Relaxed structures: SrAuIn2Ge

In SrAuIn2Ge, every In atom was replaced by Al, Sn or Pb. Each began in the structure of SrAuIn2Ge, and the atoms and the lattice relaxed within its symmetry.

SrAuIn2Ge (I4mm), relaxed in BEEF-vdW (VASP):
{"group": "I4mm", "cell": {"a": 4.63, "c": 12.295}, "sites": [["Au", "2a", 0, 0, 0.6089], ["Ge", "2a", 0, 0, 0.4001], ["In", "4b", 0, 0.5, 0.2509], ["Sr", "2a", 0, 0, 0.002]]}

SrAuAl2Ge (I4mm), relaxed in PBEsol (GPAW):
{"group": "I4mm", "cell": {"a": 4.285, "c": 11.243}, "sites": [["Al", "4b", 0, 0.5, 0.2488], ["Au", "2a", 0, 0, 0.6262], ["Ge", "2a", 0, 0, 0.3942], ["Sr", "2a", 0, 0, 0.9948]]}

SrAuAl2Ge (I4mm), relaxed in BEEF-vdW (VASP):
{"group": "I4mm", "cell": {"a": 4.327, "c": 11.513}, "sites": [["Al", "4b", 0, 0.5, 0.2496], ["Au", "2a", 0, 0, 0.6261], ["Ge", "2a", 0, 0, 0.3913], ["Sr", "2a", 0, 0, 0.9962]]}

SrAuSn2Ge (I4mm), relaxed in PBEsol (GPAW):
{"group": "I4mm", "cell": {"a": 4.796, "c": 10.835}, "sites": [["Au", "2a", 0, 0, 0.6223], ["Ge", "2a", 0, 0, 0.3909], ["Sn", "4b", 0, 0.5, 0.2514], ["Sr", "2a", 0, 0, 0.9967]]}

SrAuSn2Ge (I4mm), relaxed in BEEF-vdW (VASP):
{"group": "I4mm", "cell": {"a": 4.897, "c": 11.288}, "sites": [["Au", "2a", 0, 0, 0.6172], ["Ge", "2a", 0, 0, 0.3903], ["Sn", "4b", 0, 0.5, 0.2526], ["Sr", "2a", 0, 0, 0.0001]]}

SrAuPb2Ge (I4mm), relaxed in PBEsol (GPAW):
{"group": "I4mm", "cell": {"a": 4.888, "c": 11.281}, "sites": [["Au", "2a", 0, 0, 0.6133], ["Ge", "2a", 0, 0, 0.3946], ["Pb", "4b", 0, 0.5, 0.2525], ["Sr", "2a", 0, 0, 0]]}

SrAuPb2Ge (I4mm), relaxed in BEEF-vdW (VASP):
{"group": "I4mm", "cell": {"a": 4.952, "c": 12.188}, "sites": [["Au", "2a", 0, 0, 0.6035], ["Ge", "2a", 0, 0, 0.3961], ["Pb", "4b", 0, 0.5, 0.2547], ["Sr", "2a", 0, 0, 0.0037]]}

SrAuAl2Ge (I4mm), held on the lattice of SrAuIn2Ge, relaxed in r2SCAN (VASP):
{"group": "I4mm", "cell": {"a": 4.554, "c": 11.881}, "sites": [["Al", "4b", 0, 0.5, 0.2454], ["Au", "2a", 0, 0, 0.6376], ["Ge", "2a", 0, 0, 0.3875], ["Sr", "2a", 0, 0, 0.997]]}

SrAuAl2Ge (I4mm), held on the lattice of SrAuIn2Ge, relaxed in PBEsol (GPAW):
{"group": "I4mm", "cell": {"a": 4.513, "c": 11.794}, "sites": [["Al", "4b", 0, 0.5, 0.2464], ["Au", "2a", 0, 0, 0.6323], ["Ge", "2a", 0, 0, 0.3916], ["Sr", "2a", 0, 0, 0.9962]]}

SrAuAl2Ge (I4mm), held on the lattice of SrAuIn2Ge, relaxed in BEEF-vdW (VASP):
{"group": "I4mm", "cell": {"a": 4.63, "c": 12.296}, "sites": [["Al", "4b", 0, 0.5, 0.246], ["Au", "2a", 0, 0, 0.6391], ["Ge", "2a", 0, 0, 0.3806], ["Sr", "2a", 0, 0, 0.0012]]}
